Relaxed structures from a DFT study of the reaction SbH3(g) → SbH2* + H* (dissociative adsorption) at two neighbouring top atoms (bare Si and bare Si) on otherwise H-covered Si(111)

They can include metastable forms and reference structures, such as a clean host or a free molecule. Learned potentials proposed many of the starting structures, and made any amorphous part.

A slab (H19SbSi72), relaxed in r2SCAN+rVV10 with the first 27 atoms held:
92
Lattice="11.5311 0 0 -5.7655 9.9862 0 0 0 27.5" pbc="T T F"
H 0 0 6
H 3.844 0 6
H 7.687 0 6
H -1.922 3.329 6
H 1.922 3.329 6
H 5.765 3.329 6
H -3.844 6.657 6
H 0 6.657 6
H 3.844 6.657 6
Si 0 0 7.49
Si 3.844 0 7.49
Si 7.687 0 7.49
Si -1.922 3.329 7.49
Si 1.922 3.329 7.49
Si 5.765 3.329 7.49
Si -3.844 6.657 7.49
Si 0 6.657 7.49
Si 3.844 6.657 7.49
Si 0 2.219 8.275
Si 3.844 2.219 8.275
Si 7.687 2.219 8.275
Si -1.922 5.548 8.275
Si 1.922 5.548 8.275
Si 5.766 5.548 8.275
Si -3.844 8.877 8.275
Si 0 8.877 8.275
Si 3.844 8.877 8.275
Si 0 2.22 10.625
Si 3.844 2.219 10.624
Si 7.688 2.219 10.624
Si -1.921 5.548 10.624
Si 1.922 5.548 10.625
Si 5.766 5.548 10.624
Si -3.843 8.876 10.623
Si 0.001 8.877 10.624
Si 3.843 8.877 10.625
Si 1.922 1.109 11.407
Si 5.767 1.11 11.41
Si 9.61 1.11 11.411
Si 0.001 4.439 11.412
Si 3.845 4.438 11.41
Si 7.689 4.438 11.41
Si -1.921 7.767 11.409
Si 1.922 7.767 11.412
Si 5.767 7.767 11.408
Si 1.923 1.108 13.759
Si 5.768 1.109 13.764
Si 9.61 1.11 13.765
Si 0.001 4.44 13.765
Si 3.845 4.437 13.763
Si 7.69 4.438 13.764
Si -1.92 7.767 13.761
Si 1.922 7.767 13.765
Si 5.767 7.767 13.76
Si 0.002 -0.001 14.547
Si 3.845 0 14.546
Si 1.924 3.326 14.545
Si -3.841 6.658 14.546
Si 3.847 6.657 14.546
Si 7.69 -0.001 14.552
Si -1.919 3.329 14.553
Si 5.768 3.328 14.55
Si 0 6.659 14.556
Si -1.917 3.33 16.906
Si 1.927 3.329 16.897
Si 5.77 3.327 16.903
Si -3.838 6.658 16.896
Si 0.006 6.657 16.911
Si 3.847 6.653 16.897
Si -5.762 9.984 16.899
Si -1.919 9.985 16.896
Si 1.925 9.985 16.905
Si 0.005 2.217 17.663
Si 3.848 2.217 17.662
Si 7.692 2.218 17.666
Si -1.92 5.549 17.67
Si 1.93 5.545 17.669
Si 5.773 5.548 17.662
Si -3.84 8.875 17.66
Si 0.001 8.879 17.668
Si 3.848 8.872 17.663
H 0.008 2.206 19.159
H 3.846 2.214 19.158
H 7.689 2.221 19.162
H -1.943 5.556 19.165
H 5.775 5.551 19.158
H -3.839 8.874 19.156
H -0.012 8.9 19.162
H 3.853 8.868 19.16
H 0.462 4.801 20.333
Sb 2.049 5.444 20.263
H 1.437 7.039 20.394

A slab (H19SbSi72), relaxed in r2SCAN+rVV10 with the first 27 atoms held:
92
Lattice="11.5311 0 0 -5.7655 9.9862 0 0 0 27.5" pbc="T T F"
H 0 0 6
H 3.844 0 6
H 7.687 0 6
H -1.922 3.329 6
H 1.922 3.329 6
H 5.765 3.329 6
H -3.844 6.657 6
H 0 6.657 6
H 3.844 6.657 6
Si 0 0 7.49
Si 3.844 0 7.49
Si 7.687 0 7.49
Si -1.922 3.329 7.49
Si 1.922 3.329 7.49
Si 5.765 3.329 7.49
Si -3.844 6.657 7.49
Si 0 6.657 7.49
Si 3.844 6.657 7.49
Si 0 2.219 8.275
Si 3.844 2.219 8.275
Si 7.687 2.219 8.275
Si -1.922 5.548 8.275
Si 1.922 5.548 8.275
Si 5.766 5.548 8.275
Si -3.844 8.877 8.275
Si 0 8.877 8.275
Si 3.844 8.877 8.275
Si 0 2.219 10.625
Si 3.844 2.219 10.624
Si 7.687 2.218 10.624
Si -1.921 5.548 10.625
Si 1.922 5.548 10.624
Si 5.765 5.548 10.623
Si -3.843 8.877 10.625
Si 0 8.876 10.624
Si 3.844 8.876 10.624
Si 1.923 1.11 11.412
Si 5.766 1.108 11.411
Si 9.61 1.108 11.41
Si 0.002 4.438 11.411
Si 3.844 4.438 11.409
Si 7.688 4.438 11.407
Si -1.921 7.767 11.411
Si 1.922 7.767 11.411
Si 5.767 7.766 11.408
Si 1.924 1.111 13.766
Si 5.766 1.108 13.764
Si 9.61 1.108 13.762
Si 0.003 4.437 13.765
Si 3.845 4.438 13.761
Si 7.687 4.438 13.758
Si -1.92 7.767 13.765
Si 1.922 7.766 13.764
Si 5.768 7.766 13.76
Si -1.922 3.329 14.542
Si 5.767 3.328 14.546
Si -3.842 6.656 14.547
Si 3.847 6.657 14.545
Si -5.764 9.984 14.547
Si 3.844 -0.001 14.554
Si 1.926 3.329 14.556
Si 0.002 6.656 14.552
Si 1.923 9.985 14.551
Si 0 -0.001 16.899
Si 3.844 0 16.908
Si 1.922 3.326 16.912
Si 5.766 3.327 16.896
Si 9.611 3.323 16.892
Si -3.842 6.654 16.899
Si 0.002 6.654 16.906
Si 3.847 6.655 16.895
Si 1.922 9.984 16.904
Si -0.002 2.216 17.668
Si 3.848 2.219 17.67
Si 7.688 2.219 17.661
Si -1.92 5.541 17.662
Si 1.927 5.549 17.667
Si 5.767 5.545 17.661
Si -3.844 8.873 17.664
Si 0.001 8.874 17.668
Si 3.845 8.872 17.662
H 3.868 2.224 19.165
H 7.686 2.224 19.157
H -1.925 5.535 19.159
H 5.766 5.545 19.157
H 1.944 5.572 19.162
H -3.847 8.86 19.16
H 0.003 8.874 19.163
H 3.849 8.868 19.159
Sb -0.143 2.153 20.264
H 1.421 1.459 20.356
H 0.52 3.731 20.361

A slab (H19SbSi72), relaxed in r2SCAN+rVV10 with the first 27 atoms held:
92
Lattice="11.5311 0 0 -5.7655 9.9862 0 0 0 27.5" pbc="T T F"
H 0 0 6
H 3.844 0 6
H 7.687 0 6
H -1.922 3.329 6
H 1.922 3.329 6
H 5.765 3.329 6
H -3.844 6.657 6
H 0 6.657 6
H 3.844 6.657 6
Si 0 0 7.49
Si 3.844 0 7.49
Si 7.687 0 7.49
Si -1.922 3.329 7.49
Si 1.922 3.329 7.49
Si 5.765 3.329 7.49
Si -3.844 6.657 7.49
Si 0 6.657 7.49
Si 3.844 6.657 7.49
Si 0 2.219 8.275
Si 3.844 2.219 8.275
Si 7.687 2.219 8.275
Si -1.922 5.548 8.275
Si 1.922 5.548 8.275
Si 5.766 5.548 8.275
Si -3.844 8.877 8.275
Si 0 8.877 8.275
Si 3.844 8.877 8.275
Si 0.001 2.22 10.624
Si 3.845 2.22 10.626
Si 7.687 2.219 10.624
Si -1.922 5.549 10.622
Si 1.924 5.549 10.624
Si 5.766 5.551 10.622
Si -3.845 8.872 10.625
Si 0.002 8.874 10.627
Si 3.842 8.874 10.625
Si 1.923 1.104 11.404
Si 5.767 1.109 11.411
Si 9.61 1.108 11.407
Si 0 4.441 11.405
Si 3.849 4.442 11.408
Si 7.687 4.44 11.406
Si -1.921 7.765 11.413
Si 1.923 7.765 11.418
Si 5.762 7.767 11.419
Si 1.929 1.108 13.755
Si 5.769 1.109 13.764
Si 9.604 1.106 13.761
Si 7.679 4.444 13.759
Si 0.01 4.451 13.755
Si 3.852 4.452 13.758
Si -1.911 7.757 13.767
Si 1.925 7.754 13.773
Si 5.749 7.752 13.778
Si -1.918 3.335 14.518
Si 1.933 3.331 14.519
Si -3.843 6.663 14.549
Si -5.762 9.984 14.532
Si -1.919 9.978 14.538
Si 5.765 3.328 14.554
Si 0.007 6.656 14.582
Si 3.833 6.651 14.609
Si 1.922 9.977 14.55
Si 5.766 3.339 16.91
Si 9.576 3.364 16.874
Si 1.982 3.474 16.862
Si 0.101 6.598 16.938
Si 7.675 6.647 16.901
Si 5.758 9.936 16.894
Si -1.904 9.982 16.886
Si 1.92 9.972 16.903
Si 3.738 6.583 16.977
Si 0.051 2.25 17.387
Si 3.827 2.222 17.629
Si -1.896 5.582 17.646
Si 7.688 2.206 17.656
Si 5.74 5.56 17.676
Si 0.004 8.84 17.657
Si 3.826 8.837 17.671
Si -3.822 8.873 17.651
Si 1.896 5.513 18.045
H 3.815 2.221 19.129
H -1.934 5.532 19.144
H 7.728 2.224 19.156
H 5.793 5.532 19.172
H -3.841 8.895 19.151
H 0 8.892 19.154
H 3.844 8.908 19.169
Sb 0.166 2.491 20.002
H 1.675 2.604 20.742
H -0.678 3.733 20.769
H -0.468 1.175 20.866
